Relaxed structures: Si/Si0.875Sn0.125 on Si(110)

Each layer is strained to the substrate's lattice, and an alloy is one quasirandom cell.

A superlattice of the two layers (Si120Sn8), relaxed in r2SCAN:
128
Lattice="7.682 0 0 0 10.864 0 0 0 31.3327" pbc="T T T"
Si 0.02 0.03 0.954
Si 3.843 0.069 0.994
Si 1.945 3.988 1.026
Si 5.742 4.014 0.981
Si 3.84 5.385 0.954
Si 1.953 9.528 0.988
Si 0.005 5.281 1.115
Si 5.757 9.635 1.146
Si 0.024 1.359 2.902
Si 5.754 2.678 2.912
Si 0.012 6.775 2.922
Si 3.838 6.776 2.872
Si 1.927 8.149 2.9
Si 5.764 8.126 2.931
Si 3.826 1.354 2.951
Si 1.936 2.71 2.977
Si 5.767 4.07 4.818
Si 3.848 5.435 4.818
Si 1.919 9.482 4.839
Si 0.002 10.845 4.818
Si 3.845 10.827 4.842
Si 1.921 4.092 4.861
Si 7.681 5.442 4.858
Si 5.769 9.475 4.856
Si 0.001 1.347 6.743
Si 5.762 2.709 6.744
Si 3.843 1.345 6.751
Si 1.923 2.707 6.759
Si 3.846 6.782 6.754
Si 7.68 6.782 6.782
Si 1.92 8.134 6.763
Si 5.765 8.139 6.782
Si 1.922 4.061 8.68
Si 5.761 4.059 8.676
Si 0 5.416 8.689
Si 3.842 5.421 8.677
Si 1.922 9.499 8.677
Si 5.761 9.504 8.688
Si 0.001 10.86 8.676
Si 3.841 10.86 8.681
Si 3.841 1.35 10.604
Si 7.681 1.351 10.604
Si 1.921 2.705 10.595
Si 5.759 2.708 10.603
Si 3.842 6.78 10.604
Si 7.679 6.781 10.602
Si 1.92 8.139 10.597
Si 5.761 8.143 10.602
Si 1.92 4.064 12.505
Si 5.758 4.06 12.532
Si 3.838 5.422 12.532
Si 7.681 5.418 12.516
Si 1.919 9.501 12.513
Si 5.759 9.505 12.517
Si 0 10.861 12.532
Si 3.837 10.861 12.528
Si 1.918 2.724 14.43
Si 0.001 6.785 14.424
Si 5.759 8.128 14.417
Si 1.916 8.151 14.433
Si 3.829 1.349 14.458
Si 0.005 1.351 14.467
Si 5.757 2.697 14.457
Si 3.833 6.785 14.457
Si 1.915 4.101 16.332
Si 7.66 5.44 16.346
Si 5.76 9.487 16.321
Si 5.759 4.076 16.364
Si 3.855 5.436 16.394
Si 1.912 9.49 16.365
Si 3.849 10.83 16.368
Si 7.663 10.847 16.393
Si 1.922 2.622 18.131
Si 1.916 8.057 18.224
Si 3.864 1.37 18.251
Si 7.645 1.377 18.299
Si 5.741 2.761 18.309
Si 3.879 6.79 18.335
Si 7.629 6.793 18.265
Si 5.752 8.213 18.279
Si 7.575 5.406 20.139
Si 5.742 9.674 20.137
Si 3.916 0.207 20.277
Si 7.603 0.166 20.314
Sn 1.94 3.972 20.258
Si 5.723 4.043 20.312
Si 3.922 5.52 20.329
Sn 1.939 9.514 20.307
Si 5.76 2.766 22.345
Sn 0.062 6.664 22.314
Sn 5.666 8.336 22.279
Si 3.875 1.363 22.357
Si 7.642 1.357 22.365
Si 1.915 2.646 22.435
Si 3.794 6.691 22.365
Si 2.04 8.161 22.445
Si 0.002 0.021 24.335
Si 3.851 0.041 24.345
Si 1.937 4.029 24.344
Si 5.74 4.031 24.336
Si 3.853 5.403 24.337
Si 1.943 9.521 24.339
Si 7.667 5.309 24.435
Si 5.756 9.61 24.432
Si 1.936 2.633 26.188
Si 1.922 8.072 26.193
Si 3.851 1.372 26.266
Si 7.668 1.384 26.266
Si 5.736 2.732 26.286
Si 3.873 6.786 26.269
Si 7.645 6.788 26.253
Si 5.756 8.197 26.277
Si 7.572 5.437 28.155
Si 5.752 9.639 28.151
Si 7.606 0.146 28.27
Si 3.925 0.169 28.263
Sn 1.937 4.007 28.292
Si 5.731 4.053 28.269
Si 3.933 5.533 28.279
Sn 1.939 9.491 28.306
Si 3.89 1.358 30.323
Si 7.638 1.35 30.312
Si 5.766 2.776 30.302
Sn 0.05 6.664 30.347
Si 3.808 6.685 30.327
Sn 5.664 8.354 30.327
Si 1.919 2.623 30.436
Si 2.046 8.139 30.447
